Relaxed crystal structures

Tl4ThSe4 (C2/m), relaxed in HSE06+D3:
{"group": "C2/m", "cell": {"a": 13.763, "b": 4.279, "c": 10.559, "beta": 120.72}, "sites": [["Tl", "4i", 0.1837, 0, 0.7506], ["Tl", "4i", 0.4232, 0, 0.6004], ["Th", "2a", 0, 0, 0], ["Se", "4i", 0.1761, 0, 0.3032], ["Se", "4i", 0.3852, 0, 0.058]]}

PdSe2 (Pbca), relaxed in HSE06+D3:
{"group": "Pbca", "cell": {"a": 5.701, "b": 5.817, "c": 7.548}, "sites": [["Pd", "4a", 0, 0, 0], ["Se", "8c", 0.111, 0.1175, 0.4046]]}
